Relaxed surfaces of Ti5CN3 (P1)

Miller indices refer to the conventional cell with roughly a = 7.9 Å, b = 8.0 Å, c = 13.1 Å, alpha = 72.3°, beta = 90.0°, gamma = 60.0°. A slab's termination, or an adsorbate's site, needn't be the most stable one. Unless it was free, the lattice is the bulk crystal's, which may come from another functional.

A (101) slab (14 C, 42 N and 70 Ti atoms), relaxed in r2SCAN with the first 47 atoms held:
126
Lattice="7.9527 0 0 0.0046 15.2993 0 0 0 25.5446" pbc="T T F"
N 6.218 2.352 10.799
Ti 6.16 10.042 10.858
Ti 5.642 12.931 10.916
N 5.657 5.301 10.976
Ti 5.118 0.654 11.08
N 5.099 8.227 11.112
Ti 4.511 3.53 11.288
N 4.503 11.186 11.284
Ti 4.02 6.433 11.422
C 3.361 1.748 11.592
Ti 3.379 9.477 11.575
Ti 2.779 12.329 11.719
C 2.769 4.725 11.761
Ti 2.184 15.292 11.932
Ti 1.702 2.896 12.052
C 1.663 10.576 12.068
Ti 1.103 5.918 12.203
N 1.106 13.522 12.243
C 0.516 1.157 12.382
Ti 0.517 8.861 12.442
Ti 0.056 11.725 12.518
Ti 7.372 14.73 12.683
Ti 6.717 2.247 12.873
N 6.765 9.992 12.862
Ti 6.105 5.245 13.065
N 5.624 0.553 13.167
Ti 5.558 8.268 13.173
N 5.072 3.526 13.35
Ti 5.081 11.133 13.326
C 4.506 6.452 13.482
Ti 4.503 14.212 13.55
Ti 3.931 1.774 13.647
C 3.933 9.42 13.642
Ti 3.291 4.728 13.716
Ti 2.814 7.615 14.038
N 2.811 15.272 13.974
N 2.216 2.94 14.141
Ti 2.185 10.491 14.153
N 1.624 5.865 14.256
Ti 1.597 13.531 14.27
Ti 1.083 1.169 14.419
N 1.074 8.814 14.444
N 0.51 11.76 14.594
Ti 0.536 4.121 14.689
N 7.9 14.686 14.737
Ti 7.939 7.042 14.802
Ti 7.29 10.018 14.81
N 2.496 14.122 7.405
Ti 2.543 6.421 7.557
N 1.519 4.791 7.69
Ti 2.072 9.346 7.692
N 1.041 7.65 7.82
Ti 1.565 12.412 7.779
C 0.497 10.564 7.858
Ti 1.055 15.204 7.885
Ti 0.521 3.181 8.085
C 7.837 13.553 8.075
N 6.767 4.11 8.443
Ti 7.878 5.957 8.351
Ti 7.328 8.832 8.378
Ti 6.786 11.715 8.53
N 6.183 7.071 8.598
N 5.621 9.978 8.734
Ti 6.153 14.611 8.754
Ti 5.579 2.397 8.896
N 5.074 12.946 8.926
N 4.557 0.612 8.992
Ti 5.157 5.266 9.028
Ti 4.612 8.242 9.104
Ti 3.364 14.177 9.108
N 3.979 3.524 9.205
N 3.367 6.453 9.332
Ti 4.022 11.192 9.266
N 2.807 9.403 9.526
Ti 2.878 1.758 9.582
Ti 2.275 4.672 9.747
N 2.253 12.38 9.688
N 1.666 0.006 9.793
Ti 1.677 7.643 9.908
N 1.093 2.95 9.987
Ti 1.144 10.649 10.021
N 0.526 5.886 10.244
Ti 0.512 13.53 10.23
Ti 0.007 1.186 10.389
Ti 7.339 4.132 10.501
C 7.327 11.762 10.503
Ti 6.782 7.047 10.688
N 6.751 14.703 10.664
N 7.341 2.342 14.902
N 6.79 5.283 15.024
Ti 6.758 12.926 15.09
Ti 6.161 0.565 15.228
N 6.222 8.234 15.212
Ti 5.658 3.513 15.312
N 5.615 11.192 15.362
Ti 5.118 6.512 15.494
N 5.034 14.103 15.543
N 4.483 1.757 15.703
Ti 4.482 9.419 15.67
C 3.342 7.614 16.05
Ti 3.904 12.379 15.976
Ti 3.266 15.264 15.984
Ti 2.709 2.866 16.178
N 2.759 10.599 16.272
N 2.18 13.549 16.309
Ti 2.114 5.872 16.364
N 1.628 1.178 16.509
Ti 1.653 8.76 16.454
Ti 1.104 11.889 16.513
N 1.064 4.078 16.705
Ti 0.471 14.703 16.682
Ti 7.945 2.273 16.824
N 0.507 7.053 16.825
Ti 7.346 5.346 16.982
Ti 6.725 8.162 17.182
C 7.364 12.922 17.153
Ti 6.192 11.161 17.305
C 6.734 0.627 17.373
Ti 5.683 14.039 17.481
Ti 5.093 1.757 17.576
Ti 4.538 4.754 17.702
C 5.685 6.432 17.668
N 5.143 9.383 17.794
Ti 4.064 7.63 17.938
C 4.594 12.231 17.922
Ti 3.575 10.544 18.102

A (101) slab (14 C, 42 N and 70 Ti atoms), relaxed in r2SCAN with the first 46 atoms held:
126
Lattice="7.9527 0 0 0.0046 15.2993 0 0 0 25.964" pbc="T T F"
C 7.329 11.769 10.927
Ti 6.776 7 11.027
N 6.757 14.705 11.091
N 6.218 2.352 11.218
Ti 6.16 10.042 11.277
Ti 5.642 12.931 11.335
N 5.657 5.301 11.395
Ti 5.118 0.654 11.499
N 5.099 8.227 11.531
Ti 4.511 3.53 11.707
N 4.503 11.186 11.703
Ti 4.02 6.433 11.841
C 3.361 1.748 12.011
Ti 3.379 9.477 11.994
Ti 2.779 12.329 12.139
C 2.769 4.725 12.181
Ti 2.184 15.292 12.351
Ti 1.702 2.896 12.471
C 1.663 10.576 12.487
Ti 1.103 5.918 12.622
N 1.106 13.522 12.662
C 0.516 1.157 12.801
Ti 0.517 8.861 12.862
Ti 0.056 11.725 12.937
Ti 7.372 14.73 13.102
Ti 6.717 2.247 13.292
N 6.765 9.992 13.281
Ti 6.105 5.245 13.484
N 5.624 0.553 13.587
Ti 5.558 8.268 13.592
Ti 5.081 11.133 13.746
N 5.072 3.526 13.769
C 4.506 6.452 13.902
Ti 4.503 14.212 13.969
Ti 3.931 1.774 14.066
Ti 3.291 4.728 14.135
C 3.933 9.42 14.062
N 2.811 15.272 14.393
Ti 2.814 7.615 14.457
N 2.216 2.94 14.56
Ti 2.185 10.491 14.572
N 1.624 5.865 14.676
Ti 1.597 13.531 14.689
Ti 1.083 1.169 14.838
N 1.074 8.814 14.863
N 0.51 11.76 15.013
Ti 4.211 13.051 7.456
N 2.683 14.066 7.751
Ti 2.554 6.409 7.965
N 1.532 4.778 8.098
Ti 2.082 9.34 8.081
N 1.048 7.644 8.197
C 0.506 10.558 8.289
Ti 1.583 12.364 8.257
Ti 1.133 15.174 8.312
Ti 0.531 3.167 8.498
C 7.859 13.567 8.465
Ti 7.885 5.949 8.737
N 6.772 4.099 8.846
Ti 7.341 8.821 8.786
N 6.182 7.058 8.988
Ti 6.812 11.709 8.953
Ti 6.161 14.625 9.146
N 5.643 9.959 9.168
Ti 5.585 2.395 9.319
N 5.058 12.928 9.312
N 4.548 0.639 9.442
Ti 5.157 5.255 9.435
Ti 4.614 8.236 9.518
N 3.983 3.522 9.626
N 3.37 6.447 9.746
Ti 4.009 11.173 9.699
Ti 3.37 14.228 9.704
N 2.827 9.41 9.929
Ti 2.884 1.768 10.006
Ti 2.266 4.679 10.167
N 2.243 12.367 10.166
N 1.656 0.018 10.251
Ti 1.678 7.643 10.295
N 1.1 2.949 10.401
Ti 1.14 10.619 10.453
N 0.533 5.884 10.649
Ti 0.516 13.528 10.652
Ti 0.015 1.185 10.804
Ti 7.341 4.128 10.907
Ti 0.507 4.129 15.025
Ti 7.917 7.039 15.157
Ti 7.304 10.011 15.222
N 7.902 14.692 15.168
N 7.343 2.339 15.307
N 6.742 5.274 15.488
Ti 6.761 12.925 15.507
Ti 6.164 0.563 15.641
N 6.211 8.222 15.621
Ti 5.689 3.48 15.688
N 5.619 11.194 15.776
Ti 5.097 6.495 15.946
N 5.037 14.104 15.959
Ti 4.489 9.418 16.088
N 4.484 1.816 16.181
Ti 3.908 12.378 16.387
Ti 3.268 15.261 16.402
Ti 2.677 2.868 16.509
C 3.352 7.564 16.532
Ti 2.051 5.863 16.673
N 2.762 10.597 16.696
N 2.186 13.553 16.73
N 1.645 1.186 16.919
Ti 1.664 8.761 16.856
Ti 1.11 11.893 16.933
N 1.105 4.086 17.104
Ti 0.479 14.71 17.105
Ti 0.003 2.31 17.212
N 0.506 7.038 17.194
Ti 7.313 5.371 17.405
Ti 6.782 8.205 17.553
C 7.371 12.927 17.57
Ti 6.199 11.169 17.718
C 6.75 0.625 17.796
Ti 5.679 14.031 17.898
Ti 5.196 1.749 18.012
C 5.732 6.555 18.032
N 5.173 9.399 18.201
C 4.598 12.239 18.338
Ti 4.179 7.682 18.396
Ti 3.583 10.551 18.518
